Relaxed crystal structures

ScNiSi2 (Cmcm), relaxed in r2SCAN+rVV10:
{"group": "Cmcm", "cell": {"a": 3.726, "b": 16.646, "c": 3.772}, "sites": [["Sc", "4c", 0, 0.102, 0.25], ["Ni", "4c", 0, 0.3285, 0.25], ["Si", "4c", 0, 0.4599, 0.25], ["Si", "4c", 0, 0.7492, 0.25]]}

Sc2NiAl (Fm-3m), no spin, relaxed in r2SCAN+rVV10:
{"group": "Fm-3m", "cell": {"a": 6.544}, "sites": [["Sc", "8c", 0.25, 0.25, 0.25], ["Ni", "4a", 0, 0, 0], ["Al", "4b", 0.5, 0.5, 0.5]]}

YNiSi2 (Cmcm), relaxed in r2SCAN+rVV10:
{"group": "Cmcm", "cell": {"a": 3.976, "b": 16.329, "c": 3.95}, "sites": [["Y", "4c", 0, 0.1061, 0.25], ["Ni", "4c", 0, 0.322, 0.25], ["Si", "4c", 0, 0.4597, 0.25], ["Si", "4c", 0, 0.7497, 0.25]]}

ScNiAl2 (Cmcm), relaxed in r2SCAN+rVV10:
{"group": "Cmcm", "cell": {"a": 3.983, "b": 9.473, "c": 6.633}, "sites": [["Sc", "4c", 0, 0.4336, 0.25], ["Ni", "4c", 0, 0.7099, 0.25], ["Al", "8f", 0, 0.1479, 0.0511]]}

TiNiAl2 (Cmcm), relaxed in r2SCAN+rVV10:
{"group": "Cmcm", "cell": {"a": 3.96, "b": 9.237, "c": 6.228}, "sites": [["Ti", "4c", 0, 0.4324, 0.25], ["Ni", "4c", 0, 0.6989, 0.25], ["Al", "8f", 0, 0.1412, 0.0443]]}

TiNiAl2 (P4/mmm), relaxed in r2SCAN+rVV10:
{"group": "P4/mmm", "cell": {"a": 2.835, "c": 6.836}, "sites": [["Ti", "1a", 0, 0, 0], ["Ni", "1b", 0, 0, 0.5], ["Al", "2h", 0.5, 0.5, 0.2887]]}

CaNiAl2 (Cmcm), relaxed in r2SCAN+rVV10:
{"group": "Cmcm", "cell": {"a": 4.043, "b": 10.373, "c": 7.018}, "sites": [["Ca", "4c", 0, 0.4493, 0.25], ["Ni", "4c", 0, 0.7197, 0.25], ["Al", "8f", 0, 0.1721, 0.0588]]}
